Relaxed point defects in MgSnO3 (R-3)

Each is one defect in a periodic cell, named by the atoms that it adds and removes. Nearby atoms may have rearranged, and its site needn't be the most stable one. Unless it was free, the lattice is the bulk crystal's, which may come from another functional.

O in place of one Sn atom (Mg16O49Sn15, charge -3, atomic moments summing to 0.9 μB), loosely relaxed in r2SCAN:
80
Lattice="-5.2651 -9.1194 0 -10.5302 0 0 -5.2651 -3.0398 -9.4016" pbc="T T T"
Mg -7.921 -4.629 -9.13
Mg -15.773 -9.147 -9.041
Mg -10.52 -9.139 -9.044
Mg -13.194 -4.547 -9.05
O -9.355 -10.474 -8.3
O -14.926 -4.912 -8.287
O -5.753 -3.013 -8.346
O -7.192 -2.887 -8.304
O -14.684 -10.684 -8.202
O -17.566 -9.265 -8.183
O -12.389 -9.258 -8.204
O -15.013 -7.522 -8.194
O -9.682 -7.42 -8.217
O -12.102 -6.129 -8.218
O -6.883 -6.1 -8.228
O -9.764 -4.674 -8.213
O -12.332 -2.906 -8.227
Sn -13.22 -7.597 -7.308
Sn -7.839 -7.645 -7.304
Sn -10.541 -2.997 -7.296
Sn -18.613 -10.746 -6.799
Sn -10.519 -6.09 -6.803
Sn -15.803 -5.867 -6.784
Sn -13.038 -10.659 -6.718
O -16.648 -10.799 -5.9
O -13.939 -8.995 -5.874
O -8.65 -8.968 -5.861
O -11.587 -7.561 -5.888
O -16.817 -7.517 -5.888
O -13.97 -6.253 -5.862
O -8.725 -6.255 -5.875
O -11.272 -4.438 -5.88
O -8.947 -3.012 -5.884
O -11.4 -10.66 -5.687
O -6.145 -4.516 -5.69
O -14.074 -3.036 -5.674
Mg -15.822 -9.104 -5.052
Mg -10.521 -9.078 -5.008
Mg -13.135 -4.58 -5.013
Mg -7.934 -4.58 -5.003
Mg -5.272 -3.041 -4.689
Mg -13.192 -7.601 -4.387
Mg -7.886 -7.6 -4.398
Mg -10.531 -3.016 -4.389
O -6.844 -9.132 -3.5
O -15.036 -7.75 -3.488
O -9.753 -7.725 -3.494
O -12.348 -5.933 -3.505
O -9.498 -4.58 -3.506
O -4.205 -4.584 -3.496
O -12.329 -3.204 -3.454
O -7.143 -3.182 -3.497
O -9.734 -1.35 -3.499
O -4.472 -1.335 -3.494
O -12.134 -9.07 -3.438
O -7.142 -5.96 -3.442
Sn -2.641 -1.531 -2.672
Sn -10.537 -6.075 -2.601
Sn -5.275 -6.07 -2.642
Sn -7.897 -1.512 -2.634
Sn -10.537 -9.126 -2.064
Sn -13.17 -4.552 -2.078
Sn -7.891 -4.551 -2.078
Sn -15.804 -9.123 -2.009
O -13.957 -9.278 -1.194
O -8.704 -9.273 -1.205
O -11.285 -7.459 -1.163
O -6.07 -7.435 -1.204
O -14.208 -6.054 -1.227
O -8.958 -6.043 -1.181
O -11.347 -4.726 -1.182
O -6.072 -4.719 -1.181
O -8.676 -2.907 -1.222
O -3.438 -2.892 -1.207
O -11.613 -1.538 -1.22
O -6.32 -1.509 -1.182
Mg -13.167 -7.568 -0.275
Mg -7.924 -7.567 -0.33
Mg -10.505 -3.063 -0.269
Mg -5.282 -3.048 -0.318

O in place of one Sn atom (Mg16O49Sn15, charge -5, atomic moments summing to 0.9 μB), loosely relaxed in r2SCAN:
80
Lattice="-5.2651 -9.1194 0 -10.5302 0 0 -5.2651 -3.0398 -9.4016" pbc="T T T"
Mg -10.497 -9.155 -9.165
Mg -15.783 -9.104 -9.069
Mg -13.201 -4.544 -9.058
Mg -7.819 -4.517 -9.011
O -7.233 -2.791 -8.397
O -9.393 -10.521 -8.343
O -17.595 -9.261 -8.253
O -12.349 -9.2 -8.273
O -9.677 -7.41 -8.261
O -6.849 -6.154 -8.304
O -12.087 -6.12 -8.262
O -14.928 -4.851 -8.279
O -12.334 -2.907 -8.26
O -14.777 -10.599 -8.231
O -14.994 -7.494 -8.232
O -9.763 -4.652 -8.221
Sn -7.833 -7.64 -7.352
Sn -13.214 -7.61 -7.342
Sn -10.531 -2.946 -7.322
Sn -18.654 -10.763 -6.848
Sn -12.926 -10.761 -6.841
Sn -10.524 -6.065 -6.836
Sn -15.822 -5.752 -6.755
O -6.636 -4.123 -6.541
O -16.827 -7.53 -5.955
O -16.702 -10.775 -5.933
O -13.878 -9.033 -5.935
O -8.659 -8.97 -5.91
O -11.553 -7.547 -5.908
O -8.721 -6.253 -5.906
O -13.909 -6.25 -5.909
O -11.277 -4.417 -5.9
O -9.002 -2.941 -5.875
O -11.365 -10.64 -5.674
O -14.089 -3.07 -5.714
Mg -15.783 -9.1 -5.15
Mg -7.884 -4.563 -5.062
Mg -10.508 -9.059 -5.035
Mg -13.117 -4.564 -4.973
O -5.669 -5.073 -4.883
Mg -5.265 -3.053 -4.708
Mg -13.153 -7.585 -4.441
Mg -7.893 -7.62 -4.438
Mg -10.516 -2.986 -4.421
O -15.014 -7.7 -3.578
O -12.124 -9.066 -3.468
O -6.83 -9.126 -3.547
O -9.763 -7.723 -3.545
O -12.318 -5.919 -3.515
O -9.506 -4.549 -3.523
O -7.15 -3.187 -3.544
O -9.715 -1.308 -3.545
O -4.434 -1.33 -3.504
O -4.026 -4.408 -3.361
O -12.251 -3.156 -3.422
O -7.305 -6.059 -3.339
Sn -5.286 -5.941 -2.895
Sn -7.89 -1.508 -2.674
Sn -10.512 -6.07 -2.634
Sn -2.607 -1.51 -2.635
Sn -10.525 -9.113 -2.1
Sn -15.783 -9.041 -2.09
Sn -7.907 -4.554 -2.083
Sn -13.11 -4.525 -1.994
O -8.702 -9.223 -1.262
O -6.028 -7.371 -1.294
O -14.199 -6.055 -1.272
O -6.04 -4.663 -1.292
O -13.942 -9.262 -1.25
O -11.298 -7.449 -1.216
O -8.98 -6.031 -1.171
O -11.285 -4.708 -1.185
O -8.668 -2.886 -1.247
O -11.544 -1.456 -1.226
O -6.307 -1.505 -1.226
O -3.357 -2.83 -1.139
Mg -13.184 -7.56 -0.309
Mg -7.889 -7.562 -0.334
Mg -5.24 -3.023 -0.346
Mg -10.478 -3.019 -0.246

Mg in place of one O atom (Mg17O47Sn16, charge +2), loosely relaxed in r2SCAN:
80
Lattice="-5.2651 -9.1194 0 -10.5302 0 0 -5.2651 -3.0398 -9.4016" pbc="T T T"
Mg -15.828 -9.14 -9.069
Mg -10.574 -9.083 -9.149
Mg -13.149 -4.608 -9.132
Mg -7.923 -4.613 -8.803
O -9.61 -10.729 -8.521
O -12.253 -2.938 -8.409
O -17.739 -9.332 -8.273
O -14.76 -10.629 -8.159
O -12.385 -9.277 -8.206
O -15.002 -7.462 -8.191
O -9.727 -7.479 -8.169
O -12.106 -6.114 -8.218
O -14.982 -4.718 -8.167
O -9.785 -4.71 -8.156
O -7.141 -2.892 -8.172
O -6.838 -6.146 -8.138
Sn -5.301 -3.044 -7.392
Sn -7.902 -7.684 -7.282
Sn -13.159 -7.606 -7.34
Sn -10.542 -3.017 -7.303
Sn -18.606 -10.87 -7.127
Sn -13.157 -10.634 -6.753
Sn -10.526 -6.083 -6.762
Sn -15.794 -6.106 -6.745
O -16.684 -10.767 -5.88
O -11.276 -10.82 -5.894
O -8.639 -9.068 -5.858
O -13.888 -8.976 -5.872
O -11.592 -7.559 -5.88
O -13.969 -6.264 -5.881
O -8.697 -6.261 -5.877
O -11.329 -4.399 -5.878
O -5.955 -4.383 -5.87
O -8.958 -3.013 -5.873
O -16.85 -7.611 -5.849
Mg -15.711 -9.106 -5.069
Mg -10.54 -9.077 -5.071
Mg -13.096 -4.72 -4.983
Mg -7.905 -4.561 -5.019
Mg -18.301 -10.483 -4.702
Mg -13.147 -7.628 -4.386
Mg -10.501 -3.057 -4.359
Mg -7.899 -7.533 -4.338
Mg -5.377 -3.028 -4.285
O -12.079 -9.189 -3.557
O -4.185 -4.537 -3.572
O -9.753 -7.762 -3.511
O -15.037 -7.745 -3.539
O -12.35 -5.912 -3.512
O -7.09 -5.877 -3.541
O -9.488 -4.592 -3.511
O -7.186 -3.188 -3.533
O -12.454 -3.021 -3.525
O -4.269 -1.413 -3.535
O -9.763 -1.347 -3.521
O -6.951 -9.214 -3.438
Sn -5.275 -6.062 -2.676
Sn -10.518 -6.082 -2.621
Sn -7.925 -1.532 -2.65
Sn -2.641 -1.519 -2.215
Sn -15.791 -9.098 -2.084
Sn -10.553 -9.119 -2.105
Sn -13.167 -4.559 -2.094
Sn -7.91 -4.561 -2.067
O -13.949 -9.293 -1.254
O -6.112 -7.446 -1.279
O -14.244 -6.051 -1.27
O -6.286 -1.556 -1.28
O -11.313 -7.446 -1.24
O -8.962 -6.056 -1.182
O -11.353 -4.697 -1.213
O -6.066 -4.705 -1.225
O -8.682 -2.899 -1.192
O -8.811 -9.268 -1.044
O -3.388 -2.976 -1.037
O -11.526 -1.447 -1.035
Mg -13.178 -7.585 -0.521
Mg -7.922 -7.577 -0.291
Mg -10.511 -3.071 -0.278
Mg -5.293 -3.054 -0.285

Mg in place of one O atom (Mg17O47Sn16, charge +4), loosely relaxed in r2SCAN:
80
Lattice="-5.2651 -9.1194 0 -10.5302 0 0 -5.2651 -3.0398 -9.4016" pbc="T T T"
Mg -15.734 -9.083 -9.127
Mg -10.572 -9.098 -9.113
Mg -13.152 -4.6 -9.123
Mg -7.971 -4.58 -8.867
O -17.656 -9.03 -8.453
O -9.55 -10.753 -8.313
O -12.311 -2.903 -8.334
O -12.397 -9.293 -8.189
O -14.992 -7.41 -8.193
O -12.113 -6.108 -8.203
O -7.223 -2.877 -8.191
O -14.815 -10.625 -8.13
O -9.73 -7.477 -8.149
O -6.796 -6.005 -8.124
O -9.798 -4.734 -8.145
O -14.917 -4.647 -8.085
Sn -5.417 -3.073 -7.437
Sn -18.355 -10.48 -7.339
Sn -13.16 -7.61 -7.339
Sn -7.893 -7.493 -7.315
Sn -10.537 -3.061 -7.296
Sn -13.192 -10.622 -6.74
Sn -15.754 -6.089 -6.717
Sn -10.564 -6.094 -6.745
O -16.845 -10.763 -5.962
O -8.646 -9.209 -5.969
O -11.25 -10.867 -5.918
O -13.92 -8.974 -5.868
O -16.883 -7.598 -5.873
O -11.601 -7.586 -5.874
O -13.953 -6.284 -5.851
O -11.349 -4.398 -5.859
O -8.996 -2.999 -5.853
O -8.726 -6.27 -5.848
O -5.916 -4.365 -5.845
Mg -15.736 -9.084 -5.051
Mg -10.557 -9.112 -5.092
Mg -7.912 -4.556 -4.998
Mg -13.055 -4.813 -4.897
Mg -18.328 -10.481 -4.691
Mg -13.156 -7.671 -4.382
Mg -7.877 -7.51 -4.302
Mg -10.495 -3.109 -4.301
Mg -5.402 -3.075 -4.223
O -12.086 -9.22 -3.559
O -12.468 -3.038 -3.57
O -4.265 -1.46 -3.569
O -6.965 -9.217 -3.456
O -15.049 -7.755 -3.525
O -9.739 -7.808 -3.545
O -12.354 -5.981 -3.457
O -7.071 -5.876 -3.524
O -9.469 -4.63 -3.519
O -4.165 -4.563 -3.537
O -7.208 -3.199 -3.523
O -9.789 -1.36 -3.54
Sn -10.494 -6.12 -2.639
Sn -5.273 -6.075 -2.641
Sn -7.945 -1.548 -2.646
Sn -2.635 -1.561 -2.226
Sn -10.538 -9.153 -2.128
Sn -15.815 -9.115 -2.1
Sn -13.157 -4.594 -2.049
Sn -7.907 -4.566 -2.048
O -11.307 -4.676 -1.267
O -6.297 -1.546 -1.261
O -13.983 -9.321 -1.247
O -11.27 -7.476 -1.242
O -6.073 -7.474 -1.215
O -14.252 -6.077 -1.224
O -8.946 -6.079 -1.188
O -6.066 -4.721 -1.201
O -8.686 -2.901 -1.183
O -8.805 -9.303 -1.059
O -3.382 -2.998 -1.022
O -11.529 -1.451 -1.039
Mg -13.153 -7.635 -0.744
Mg -7.923 -7.592 -0.304
Mg -10.511 -3.062 -0.292
Mg -5.31 -3.064 -0.283

Mg in place of one O atom (Mg17O47Sn16, charge +3, atomic moments summing to 0.6 μB), loosely relaxed in r2SCAN:
80
Lattice="-5.2651 -9.1194 0 -10.5302 0 0 -5.2651 -3.0398 -9.4016" pbc="T T T"
Mg -15.789 -9.115 -9.095
Mg -10.576 -9.086 -9.137
Mg -13.147 -4.603 -9.127
Mg -7.941 -4.602 -8.831
O -9.585 -10.741 -8.432
O -17.713 -9.213 -8.355
O -12.277 -2.92 -8.372
O -12.388 -9.286 -8.198
O -9.728 -7.479 -8.161
O -14.997 -7.439 -8.191
O -12.108 -6.114 -8.21
O -9.788 -4.722 -8.153
O -7.173 -2.887 -8.18
O -14.782 -10.628 -8.147
O -6.817 -6.088 -8.136
O -14.95 -4.685 -8.131
Sn -5.35 -3.058 -7.409
Sn -13.159 -7.612 -7.339
Sn -7.894 -7.598 -7.3
Sn -10.534 -3.039 -7.302
Sn -18.491 -10.68 -7.207
Sn -10.539 -6.087 -6.755
Sn -13.168 -10.631 -6.749
Sn -15.778 -6.098 -6.732
O -16.76 -10.763 -5.918
O -11.254 -10.841 -5.908
O -8.635 -9.126 -5.914
O -13.901 -8.979 -5.869
O -16.863 -7.608 -5.862
O -11.595 -7.571 -5.879
O -13.962 -6.274 -5.87
O -8.708 -6.27 -5.867
O -11.337 -4.398 -5.872
O -5.937 -4.375 -5.861
O -8.975 -3.004 -5.864
Mg -15.723 -9.098 -5.062
Mg -10.547 -9.091 -5.075
Mg -7.909 -4.56 -5.01
Mg -13.079 -4.761 -4.947
Mg -18.323 -10.502 -4.69
Mg -13.153 -7.648 -4.382
Mg -7.887 -7.526 -4.323
Mg -10.501 -3.079 -4.338
Mg -5.387 -3.048 -4.258
O -12.08 -9.204 -3.562
O -4.177 -4.548 -3.557
O -9.747 -7.783 -3.527
O -15.048 -7.749 -3.537
O -12.353 -5.94 -3.491
O -7.083 -5.877 -3.535
O -9.481 -4.607 -3.515
O -7.196 -3.19 -3.528
O -12.461 -3.031 -3.541
O -9.776 -1.353 -3.531
O -4.27 -1.432 -3.546
O -6.963 -9.222 -3.447
Sn -5.276 -6.066 -2.663
Sn -10.509 -6.098 -2.631
Sn -7.935 -1.533 -2.647
Sn -2.64 -1.537 -2.213
Sn -15.8 -9.105 -2.094
Sn -10.55 -9.134 -2.114
Sn -13.165 -4.573 -2.076
Sn -7.911 -4.564 -2.06
O -13.963 -9.296 -1.252
O -14.25 -6.061 -1.251
O -6.294 -1.551 -1.269
O -11.295 -7.459 -1.243
O -6.092 -7.458 -1.249
O -8.958 -6.066 -1.183
O -11.336 -4.691 -1.231
O -6.068 -4.71 -1.215
O -8.683 -2.897 -1.188
O -8.811 -9.281 -1.049
O -3.385 -2.986 -1.027
O -11.526 -1.445 -1.035
Mg -13.164 -7.597 -0.601
Mg -7.924 -7.584 -0.295
Mg -10.51 -3.065 -0.284
Mg -5.301 -3.058 -0.284

Sn in place of one O atom (Mg16O47Sn17, charge +2), loosely relaxed in r2SCAN:
80
Lattice="-5.2651 -9.1194 0 -10.5302 0 0 -5.2651 -3.0398 -9.4016" pbc="T T T"
Mg -10.547 -9.064 -9.126
Mg -7.888 -4.525 -9.093
Mg -15.788 -9.103 -9.025
Mg -13.129 -4.546 -9.044
O -9.513 -10.593 -8.299
O -9.6 -7.412 -8.341
O -9.755 -4.619 -8.335
O -14.729 -10.618 -8.19
O -17.643 -9.255 -8.204
O -12.352 -9.264 -8.181
O -14.985 -7.393 -8.215
O -12.086 -6.102 -8.199
O -6.778 -6.007 -8.194
O -12.374 -2.876 -8.182
O -7.123 -2.859 -8.217
O -14.93 -4.617 -8.091
Sn -13.161 -7.631 -7.355
Sn -7.791 -7.555 -7.353
Sn -5.309 -2.937 -7.412
Sn -10.534 -2.999 -7.344
Sn -10.336 -6.072 -7
Sn -13.17 -10.634 -6.757
Sn -18.494 -10.539 -6.768
Sn -15.741 -6.034 -6.748
O -8.605 -6.167 -5.972
O -16.597 -10.818 -5.882
O -11.301 -10.755 -5.891
O -13.921 -9.012 -5.857
O -8.688 -8.815 -5.923
O -16.805 -7.537 -5.894
O -11.506 -7.439 -5.905
O -11.045 -4.484 -5.917
O -8.923 -3.011 -5.893
O -13.979 -6.465 -5.832
O -5.861 -4.291 -5.829
Mg -12.262 -5.759 -5.204
Sn -13.643 -3.664 -5.193
Mg -15.852 -9.119 -5.029
Mg -10.505 -9.023 -5.031
Mg -7.93 -4.542 -5.008
Mg -7.92 -7.546 -4.391
Mg -10.466 -2.997 -4.379
Mg -13.353 -7.85 -4.243
Mg -5.603 -2.836 -4.221
O -12.118 -9.2 -3.513
O -6.888 -9.097 -3.517
O -15.136 -7.685 -3.496
O -9.79 -7.714 -3.49
O -7.14 -5.849 -3.525
O -9.564 -4.591 -3.46
O -12.387 -3.097 -3.491
O -7.33 -3.144 -3.495
O -9.764 -1.287 -3.495
O -4.45 -1.337 -3.539
O -12.414 -6.074 -3.351
O -4.356 -4.338 -3.408
Sn -5.335 -6.008 -2.624
Sn -2.647 -1.433 -2.575
Sn -10.542 -6.095 -2.513
Sn -7.991 -1.483 -2.545
Sn -10.559 -9.108 -2.069
Sn -15.849 -9.043 -2.061
Sn -13.192 -4.529 -2.063
Sn -7.975 -4.53 -2.044
O -14.011 -9.219 -1.181
O -8.733 -9.233 -1.186
O -6.102 -7.391 -1.192
O -14.27 -6.018 -1.232
O -11.388 -4.698 -1.16
O -6.137 -4.672 -1.189
O -3.38 -2.844 -1.193
O -6.348 -1.5 -1.214
O -11.583 -1.441 -1.16
O -11.303 -7.476 -1.124
O -8.973 -6.029 -1.124
O -8.715 -2.862 -1.131
Mg -5.262 -3.004 -0.437
Mg -13.182 -7.566 -0.321
Mg -7.927 -7.57 -0.304
Mg -10.558 -3.018 -0.312

Sn in place of one O atom (Mg16O47Sn17, charge +4), loosely relaxed in r2SCAN:
80
Lattice="-5.2651 -9.1194 0 -10.5302 0 0 -5.2651 -3.0398 -9.4016" pbc="T T T"
Mg -15.763 -9.067 -9.069
Mg -10.559 -9.086 -9.118
Mg -7.919 -4.552 -9.067
Mg -13.152 -4.556 -9.047
O -17.656 -9.162 -8.342
O -9.66 -7.424 -8.311
O -9.773 -4.651 -8.303
O -7.19 -2.847 -8.254
O -9.487 -10.668 -8.215
O -14.759 -10.601 -8.197
O -12.367 -9.237 -8.173
O -15.003 -7.384 -8.197
O -12.106 -6.1 -8.214
O -6.809 -6.001 -8.196
O -12.35 -2.849 -8.236
O -14.961 -4.626 -8.118
Sn -5.393 -3.005 -7.457
Sn -7.843 -7.522 -7.364
Sn -10.516 -3.008 -7.358
Sn -13.186 -7.594 -7.34
Sn -18.356 -10.482 -6.985
Sn -10.423 -6.074 -6.963
Sn -13.196 -10.604 -6.775
Sn -15.787 -6.03 -6.746
O -8.664 -8.943 -5.982
O -16.656 -10.795 -5.903
O -11.301 -10.789 -5.94
O -13.928 -8.968 -5.859
O -16.847 -7.551 -5.908
O -14.005 -6.289 -5.853
O -8.693 -6.229 -5.94
O -11.209 -4.412 -5.936
O -5.959 -4.302 -5.859
O -8.953 -3.007 -5.911
O -11.581 -7.398 -5.839
Mg -12.376 -5.65 -5.16
Mg -10.498 -9.059 -5.095
Mg -15.846 -9.103 -5.024
Mg -7.973 -4.593 -5.031
Sn -13.742 -3.209 -4.926
Mg -7.902 -7.593 -4.393
Mg -10.422 -3.022 -4.381
Mg -5.74 -2.906 -4.296
Mg -13.269 -7.878 -4.248
O -4.208 -1.643 -3.815
O -12.042 -9.308 -3.55
O -6.875 -9.121 -3.501
O -9.775 -7.832 -3.501
O -15.084 -7.713 -3.509
O -7.117 -5.881 -3.546
O -9.55 -4.652 -3.518
O -4.218 -4.438 -3.535
O -12.318 -3.171 -3.493
O -7.399 -3.186 -3.52
O -9.761 -1.305 -3.509
O -12.408 -6.102 -3.341
Sn -5.317 -6.05 -2.651
Sn -10.513 -6.134 -2.568
Sn -7.995 -1.528 -2.553
Sn -2.592 -1.447 -2.513
Sn -15.821 -9.06 -2.07
Sn -7.963 -4.564 -2.059
Sn -10.599 -9.099 -2.038
Sn -13.153 -4.589 -2.013
O -6.096 -4.68 -1.258
O -6.312 -1.546 -1.256
O -8.776 -9.282 -1.206
O -13.979 -9.243 -1.2
O -11.311 -7.464 -1.152
O -6.072 -7.419 -1.179
O -8.962 -6.069 -1.163
O -14.284 -6.045 -1.226
O -11.326 -4.704 -1.197
O -3.372 -2.886 -1.21
O -8.7 -2.894 -1.137
O -11.569 -1.443 -1.139
Mg -13.183 -7.57 -0.429
Mg -5.26 -3.043 -0.418
Mg -7.924 -7.582 -0.324
Mg -10.542 -3.027 -0.305

Sn in place of one O atom (Mg16O47Sn17, charge +6), loosely relaxed in r2SCAN:
80
Lattice="-5.2651 -9.1194 0 -10.5302 0 0 -5.2651 -3.0398 -9.4016" pbc="T T T"
Mg -15.707 -9.067 -9.121
Mg -10.599 -9.097 -9.11
Mg -13.158 -4.62 -9.119
Mg -7.968 -4.556 -8.761
O -17.639 -8.93 -8.489
O -9.609 -10.774 -8.373
O -12.28 -2.931 -8.362
O -12.403 -9.291 -8.188
O -14.993 -7.408 -8.18
O -12.11 -6.106 -8.194
O -7.217 -2.859 -8.182
O -14.828 -10.62 -8.116
O -9.734 -7.503 -8.109
O -6.771 -5.968 -8.119
O -9.795 -4.763 -8.14
O -14.901 -4.645 -8.06
Sn -18.376 -10.457 -7.559
Sn -5.419 -3.081 -7.421
Sn -13.157 -7.608 -7.342
Sn -7.88 -7.431 -7.342
Sn -10.52 -3.083 -7.323
Sn -13.188 -10.625 -6.742
Sn -15.749 -6.086 -6.707
Sn -10.574 -6.089 -6.731
O -16.862 -10.659 -6.065
O -8.742 -9.324 -6.039
O -11.254 -10.88 -5.895
O -13.877 -8.974 -5.858
O -16.918 -7.606 -5.863
O -11.619 -7.551 -5.85
O -9.005 -2.999 -5.86
O -13.968 -6.31 -5.828
O -8.731 -6.271 -5.842
O -11.357 -4.36 -5.85
O -5.922 -4.376 -5.831
Mg -10.663 -9.096 -5.096
Mg -15.656 -9.006 -5.075
Mg -7.898 -4.548 -5.01
Mg -13.048 -4.867 -4.896
Sn -18.343 -10.513 -4.736
Mg -13.153 -7.666 -4.388
Mg -7.902 -7.406 -4.282
Mg -10.396 -3.142 -4.293
Mg -5.427 -3.139 -4.225
O -12.409 -2.954 -3.601
O -4.223 -1.543 -3.562
O -9.817 -1.338 -3.555
O -12.086 -9.202 -3.527
O -15.04 -7.759 -3.51
O -9.74 -7.848 -3.536
O -7.045 -5.837 -3.536
O -9.439 -4.666 -3.535
O -4.115 -4.556 -3.506
O -7.226 -3.199 -3.534
O -7.055 -9.197 -3.448
O -12.357 -5.993 -3.425
Sn -7.946 -1.559 -2.657
Sn -10.479 -6.117 -2.641
Sn -5.276 -6.074 -2.641
Sn -15.793 -9.117 -2.082
Sn -10.56 -9.124 -2.077
Sn -2.643 -1.592 -2.063
Sn -13.167 -4.659 -1.98
Sn -7.898 -4.566 -2.039
O -6.107 -7.488 -1.26
O -11.291 -4.634 -1.304
O -6.274 -1.565 -1.284
O -13.975 -9.359 -1.248
O -11.262 -7.442 -1.219
O -14.281 -6.117 -1.2
O -8.943 -6.082 -1.193
O -6.058 -4.726 -1.199
O -8.68 -2.904 -1.189
O -8.833 -9.303 -1.013
Mg -13.156 -7.666 -0.956
O -3.375 -3.061 -0.962
O -11.497 -1.438 -1.017
Mg -7.915 -7.579 -0.294
Mg -10.487 -3.059 -0.275
Mg -5.328 -3.078 -0.264

Sn in place of one O atom (Mg16O47Sn17, charge -2), loosely relaxed in r2SCAN:
80
Lattice="-5.2651 -9.1194 0 -10.5302 0 0 -5.2651 -3.0398 -9.4016" pbc="T T T"
Mg -15.768 -9.129 -9.078
Mg -10.537 -9.083 -9.125
Mg -7.856 -4.508 -9.133
Mg -13.172 -4.545 -9.043
O -9.459 -10.523 -8.373
O -12.225 -2.863 -8.387
O -14.664 -10.65 -8.252
O -9.665 -7.418 -8.329
O -6.848 -6.058 -8.261
O -15.051 -4.787 -8.297
O -9.722 -4.675 -8.331
O -17.601 -9.198 -8.249
O -12.345 -9.244 -8.189
O -15.019 -7.465 -8.223
O -12.13 -6.087 -8.172
O -7.014 -2.847 -8.216
Sn -7.838 -7.547 -7.37
Sn -10.491 -3.017 -7.38
Sn -5.144 -2.946 -7.356
Sn -13.21 -7.634 -7.347
Sn -10.393 -6.096 -6.95
Sn -13.132 -10.663 -6.764
Sn -18.347 -10.464 -6.81
Sn -15.816 -5.993 -6.773
O -16.358 -10.724 -5.978
O -8.74 -8.782 -5.952
O -8.653 -6.205 -5.956
O -13.901 -9.011 -5.875
O -16.833 -7.566 -5.922
O -11.009 -4.469 -5.916
O -8.889 -3.052 -5.927
O -11.406 -10.679 -5.777
O -11.604 -7.377 -5.844
O -14.072 -6.468 -5.842
O -6.179 -4.502 -5.787
Sn -13.822 -3.349 -5.437
Mg -12.497 -5.491 -5.277
Mg -15.786 -9.085 -5.048
Mg -10.546 -9.042 -4.988
Mg -7.976 -4.595 -5.005
Mg -7.927 -7.583 -4.42
Mg -10.47 -2.994 -4.422
Mg -13.295 -7.782 -4.302
Mg -5.578 -2.973 -4.305
O -6.878 -9.132 -3.557
O -15.102 -7.751 -3.499
O -9.781 -7.719 -3.505
O -7.178 -5.94 -3.462
O -9.525 -4.6 -3.496
O -7.293 -3.184 -3.476
O -9.735 -1.321 -3.511
O -12.161 -9.128 -3.443
O -12.413 -6.057 -3.442
O -4.57 -1.305 -3.448
O -4.414 -4.473 -3.327
O -12.152 -3.172 -3.309
Sn -2.676 -1.533 -2.701
Sn -10.554 -6.09 -2.581
Sn -5.336 -6.081 -2.605
Sn -7.957 -1.503 -2.564
Sn -15.856 -9.12 -2.074
Sn -13.202 -4.546 -2.138
Sn -10.55 -9.114 -2.007
Sn -7.963 -4.562 -2.042
O -14.024 -9.263 -1.176
O -8.68 -9.251 -1.201
O -11.31 -7.448 -1.161
O -6.085 -7.445 -1.199
O -14.226 -6.051 -1.224
O -8.972 -6.071 -1.152
O -11.385 -4.759 -1.171
O -8.726 -2.901 -1.169
O -3.408 -2.872 -1.217
O -11.616 -1.465 -1.181
O -6.365 -1.543 -1.192
O -6.162 -4.722 -1.126
Mg -5.257 -3.034 -0.425
Mg -13.189 -7.579 -0.332
Mg -7.891 -7.598 -0.303
Mg -10.577 -3.047 -0.333

Sn in place of one O atom (Mg16O47Sn17, charge +3, atomic moments summing to 0.8 μB), loosely relaxed in r2SCAN:
80
Lattice="-5.2651 -9.1194 0 -10.5302 0 0 -5.2651 -3.0398 -9.4016" pbc="T T T"
Mg -10.542 -9.075 -9.107
Mg -13.136 -4.539 -9.052
Mg -7.898 -4.528 -9.106
Mg -15.774 -9.078 -9.022
O -9.605 -7.412 -8.338
O -9.759 -4.612 -8.331
O -14.734 -10.591 -8.177
O -9.492 -10.626 -8.221
O -17.641 -9.223 -8.238
O -12.351 -9.248 -8.164
O -14.976 -7.374 -8.186
O -12.084 -6.094 -8.219
O -6.784 -5.995 -8.19
O -12.372 -2.859 -8.178
O -7.163 -2.85 -8.223
O -14.937 -4.61 -8.091
Sn -7.803 -7.538 -7.352
Sn -10.518 -2.987 -7.353
Sn -5.363 -2.967 -7.43
Sn -13.148 -7.599 -7.344
Sn -10.357 -6.059 -7.017
Sn -18.425 -10.517 -6.83
Sn -13.181 -10.6 -6.746
Sn -15.75 -6.031 -6.743
O -8.642 -6.18 -5.965
O -16.612 -10.802 -5.885
O -11.295 -10.772 -5.905
O -13.925 -8.953 -5.854
O -8.669 -8.871 -5.931
O -16.815 -7.529 -5.893
O -11.497 -7.438 -5.91
O -11.141 -4.445 -5.934
O -8.94 -2.998 -5.894
O -13.942 -6.317 -5.82
O -5.876 -4.293 -5.83
Mg -12.186 -5.79 -5.135
Sn -13.658 -3.657 -5.149
Mg -15.858 -9.105 -5.018
Mg -10.5 -9.039 -5.042
Mg -7.944 -4.55 -5.009
Mg -7.922 -7.555 -4.382
Mg -10.459 -2.993 -4.371
Mg -13.353 -7.854 -4.208
Mg -5.623 -2.848 -4.227
O -4.436 -1.371 -3.562
O -12.11 -9.217 -3.524
O -6.888 -9.108 -3.517
O -15.143 -7.688 -3.498
O -9.791 -7.727 -3.5
O -7.139 -5.855 -3.525
O -9.574 -4.608 -3.474
O -4.306 -4.381 -3.462
O -7.344 -3.152 -3.503
O -12.392 -3.143 -3.518
O -9.762 -1.283 -3.502
O -12.417 -6.093 -3.312
Sn -5.339 -6.022 -2.619
Sn -2.644 -1.446 -2.581
Sn -10.524 -6.111 -2.496
Sn -7.992 -1.489 -2.546
Sn -15.853 -9.054 -2.06
Sn -10.554 -9.119 -2.081
Sn -13.182 -4.551 -2.031
Sn -7.973 -4.529 -2.049
O -14.012 -9.219 -1.183
O -8.734 -9.245 -1.196
O -6.088 -7.403 -1.17
O -14.278 -6.031 -1.218
O -11.371 -4.699 -1.153
O -6.121 -4.67 -1.213
O -3.386 -2.858 -1.207
O -11.588 -1.458 -1.17
O -6.348 -1.5 -1.22
O -11.287 -7.489 -1.121
O -8.962 -6.024 -1.117
O -8.714 -2.865 -1.134
Mg -13.17 -7.569 -0.354
Mg -5.269 -3.007 -0.447
Mg -7.93 -7.572 -0.306
Mg -10.552 -3.015 -0.309
